Relaxed structures from a DFT study of the reaction Pb (adatom) + Si (top layer) → Pb (top layer) + Si (adatom) (incorporation of an adatom) on clean Si(001)-2×1, strained by −1.5% in its plane

They can include metastable forms and reference structures, such as a clean host or a free molecule. Learned potentials proposed many of the starting structures, and made any amorphous part.

A slab (H32PbSi112), relaxed in r2SCAN+rVV10 with the first 64 atoms held:
145
Lattice="15.1441 0 0 0 15.1441 0 0 0 25" pbc="T T F"
H 1.893 0.771 6
H 5.679 0.771 6
H 9.465 0.771 6
H 13.251 0.771 6
H 1.893 3.015 6
H 5.679 3.015 6
H 9.465 3.015 6
H 13.251 3.015 6
H 1.893 4.557 6
H 5.679 4.557 6
H 9.465 4.557 6
H 13.251 4.557 6
H 1.893 6.801 6
H 5.679 6.801 6
H 9.465 6.801 6
H 13.251 6.801 6
H 1.893 8.343 6
H 5.679 8.343 6
H 9.465 8.343 6
H 13.251 8.343 6
H 1.893 10.587 6
H 5.679 10.587 6
H 9.465 10.587 6
H 13.251 10.587 6
H 1.893 12.129 6
H 5.679 12.129 6
H 9.465 12.129 6
H 13.251 12.129 6
H 1.893 14.373 6
H 5.679 14.373 6
H 9.465 14.373 6
H 13.251 14.373 6
Si 1.893 1.893 6.98
Si 5.679 1.893 6.98
Si 9.465 1.893 6.98
Si 13.251 1.893 6.98
Si 1.893 5.679 6.98
Si 5.679 5.679 6.98
Si 9.465 5.679 6.98
Si 13.251 5.679 6.98
Si 1.893 9.465 6.98
Si 5.679 9.465 6.98
Si 9.465 9.465 6.98
Si 13.251 9.465 6.98
Si 1.893 13.251 6.98
Si 5.679 13.251 6.98
Si 9.465 13.251 6.98
Si 13.251 13.251 6.98
Si 0 1.893 8.354
Si 3.786 1.893 8.354
Si 7.572 1.893 8.354
Si 11.358 1.893 8.354
Si 0 5.679 8.354
Si 3.786 5.679 8.354
Si 7.572 5.679 8.354
Si 11.358 5.679 8.354
Si 0 9.465 8.354
Si 3.786 9.465 8.354
Si 7.572 9.465 8.354
Si 11.358 9.465 8.354
Si 0 13.251 8.354
Si 3.786 13.251 8.354
Si 7.572 13.251 8.354
Si 11.358 13.251 8.354
Si 7.514 0.001 9.72
Si 15.081 -0.001 9.719
Si 3.834 3.793 9.702
Si 7.574 3.788 9.737
Si 11.412 3.79 9.737
Si 15.138 3.787 9.715
Si 3.826 7.567 9.738
Si 7.521 7.569 9.739
Si 11.367 7.568 9.736
Si 15.091 7.573 9.719
Si 3.845 11.363 9.719
Si 7.562 11.361 9.74
Si 11.395 11.364 9.747
Si 15.127 11.359 9.717
Si 3.777 15.133 9.703
Si 11.372 15.14 9.725
Si 1.859 0.001 11.003
Si 9.438 0.016 11.012
Si 1.925 3.787 10.999
Si 9.439 7.546 11.043
Si 1.876 7.569 10.997
Si 1.917 11.356 10.995
Si 5.684 3.813 11.139
Si 9.503 3.828 11.06
Si 9.477 11.354 11.076
Si 5.624 15.111 11.134
Si 13.226 0 11.182
Si 13.298 3.797 11.168
Si 5.673 7.546 11.225
Si 13.234 7.577 11.178
Si 5.7 11.362 11.184
Si 13.283 11.359 11.177
Si 1.915 1.895 12.345
Si 1.905 5.678 12.347
Si 1.896 9.463 12.339
Si 1.884 13.247 12.339
Si 9.536 1.901 12.365
Si 9.453 9.426 12.399
Si 9.422 13.298 12.408
Si 5.6 1.883 12.461
Si 9.43 5.697 12.464
Si 13.304 1.903 12.574
Si 13.276 5.684 12.583
Si 5.671 9.477 12.596
Si 13.266 9.473 12.592
Si 13.269 13.248 12.594
Si 5.651 13.259 12.606
Si 5.718 5.632 12.651
Si 7.584 1.854 13.65
Si 0.121 1.79 13.877
Si 3.722 2.003 13.885
Si 11.359 2.074 13.881
Si 3.706 5.551 13.886
Si 11.322 5.591 13.89
Si 0.105 5.793 13.88
Si 0.102 9.353 13.879
Si 7.627 9.388 13.898
Si 11.294 9.546 13.884
Si 3.689 9.577 13.88
Si 3.671 13.133 13.883
Si 11.289 13.147 13.882
Si 0.1 13.368 13.892
Si 7.663 5.583 14.017
Si 7.591 13.387 13.964
Si 2.81 0.007 14.618
Si 10.562 0.056 14.609
Si 1.009 3.794 14.622
Si 2.814 7.561 14.618
Si 0.991 11.358 14.624
Si 8.533 11.376 14.608
Si 10.53 7.558 14.771
Si 8.495 3.621 15.062
Si 8.282 0.146 15.184
Si 10.752 11.353 15.338
Si 0.593 0.012 15.382
Si 3.228 3.777 15.388
Si 10.868 3.809 15.393
Si 0.598 7.573 15.375
Si 3.205 11.353 15.387
Pb 8.02 7.554 15.929
Si 7.047 2.015 15.973

A slab (H32PbSi112), relaxed in r2SCAN+rVV10 with the first 64 atoms held:
145
Lattice="15.1441 0 0 0 15.1441 0 0 0 25" pbc="T T F"
H 1.893 0.771 6
H 5.679 0.771 6
H 9.465 0.771 6
H 13.251 0.771 6
H 1.893 3.015 6
H 5.679 3.015 6
H 9.465 3.015 6
H 13.251 3.015 6
H 1.893 4.557 6
H 5.679 4.557 6
H 9.465 4.557 6
H 13.251 4.557 6
H 1.893 6.801 6
H 5.679 6.801 6
H 9.465 6.801 6
H 13.251 6.801 6
H 1.893 8.343 6
H 5.679 8.343 6
H 9.465 8.343 6
H 13.251 8.343 6
H 1.893 10.587 6
H 5.679 10.587 6
H 9.465 10.587 6
H 13.251 10.587 6
H 1.893 12.129 6
H 5.679 12.129 6
H 9.465 12.129 6
H 13.251 12.129 6
H 1.893 14.373 6
H 5.679 14.373 6
H 9.465 14.373 6
H 13.251 14.373 6
Si 1.893 1.893 6.98
Si 5.679 1.893 6.98
Si 9.465 1.893 6.98
Si 13.251 1.893 6.98
Si 1.893 5.679 6.98
Si 5.679 5.679 6.98
Si 9.465 5.679 6.98
Si 13.251 5.679 6.98
Si 1.893 9.465 6.98
Si 5.679 9.465 6.98
Si 9.465 9.465 6.98
Si 13.251 9.465 6.98
Si 1.893 13.251 6.98
Si 5.679 13.251 6.98
Si 9.465 13.251 6.98
Si 13.251 13.251 6.98
Si 0 1.893 8.354
Si 3.786 1.893 8.354
Si 7.572 1.893 8.354
Si 11.358 1.893 8.354
Si 0 5.679 8.354
Si 3.786 5.679 8.354
Si 7.572 5.679 8.354
Si 11.358 5.679 8.354
Si 0 9.465 8.354
Si 3.786 9.465 8.354
Si 7.572 9.465 8.354
Si 11.358 9.465 8.354
Si 0 13.251 8.354
Si 3.786 13.251 8.354
Si 7.572 13.251 8.354
Si 11.358 13.251 8.354
Si 11.424 0.001 9.719
Si 3.801 3.79 9.727
Si 7.519 3.79 9.736
Si 11.377 3.785 9.722
Si 15.101 3.791 9.735
Si 3.843 7.572 9.726
Si 7.575 7.561 9.708
Si 11.406 7.57 9.729
Si 15.121 7.569 9.723
Si 3.787 11.359 9.722
Si 7.532 11.365 9.716
Si 11.367 11.362 9.719
Si 15.081 11.361 9.723
Si 3.838 15.142 9.732
Si 7.54 15.139 9.736
Si 15.14 15.141 9.738
Si 1.882 3.809 11.039
Si 9.453 3.796 11.02
Si 1.91 7.592 11.009
Si 9.481 7.571 11.026
Si 9.447 11.349 11.021
Si 1.853 11.381 11.02
Si 1.929 15.127 11.043
Si 9.493 15.141 10.989
Si 5.733 7.537 11.149
Si 5.661 11.398 11.138
Si 13.28 0.002 11.187
Si 5.643 3.769 11.19
Si 13.228 3.773 11.177
Si 13.268 7.571 11.181
Si 13.212 11.381 11.168
Si 5.683 15.118 11.211
Si 9.475 1.885 12.338
Si 9.465 13.257 12.346
Si 1.905 1.901 12.364
Si 1.918 5.73 12.393
Si 9.468 5.685 12.387
Si 1.806 9.477 12.356
Si 9.44 9.458 12.385
Si 1.919 13.237 12.414
Si 5.733 9.473 12.458
Si 5.671 1.875 12.613
Si 13.256 1.892 12.61
Si 5.687 5.664 12.605
Si 13.23 5.662 12.583
Si 13.193 9.486 12.559
Si 13.246 13.261 12.605
Si 5.63 13.226 12.653
Si 3.75 9.459 13.648
Si 7.607 9.718 13.846
Si 3.697 1.75 13.917
Si 11.267 1.782 13.886
Si 0.103 1.995 13.888
Si 7.672 1.955 13.863
Si 7.653 5.413 13.861
Si 0.061 5.564 13.876
Si 3.738 5.782 13.94
Si 11.288 5.812 13.924
Si 11.265 9.345 13.906
Si 15.132 9.649 13.872
Si 0.077 13.136 13.894
Si 7.653 13.167 13.868
Si 11.261 13.365 13.888
Si 3.654 13.193 13.999
Si 10.371 3.79 14.616
Si 0.781 7.627 14.587
Si 10.35 11.362 14.611
Si 0.981 15.126 14.639
Si 8.576 15.129 14.608
Si 2.812 3.764 14.662
Pb 8.519 7.581 15.052
Si 2.864 11.213 15.102
Si 3.068 7.714 15.156
Si 10.785 0.001 15.394
Si 8.156 3.694 15.374
Si 0.588 3.79 15.367
Si 0.483 11.363 15.413
Si 8.128 11.424 15.366
Si 3.187 15.092 15.377
Si 11.2 7.587 15.522
Si 4.305 9.575 15.981
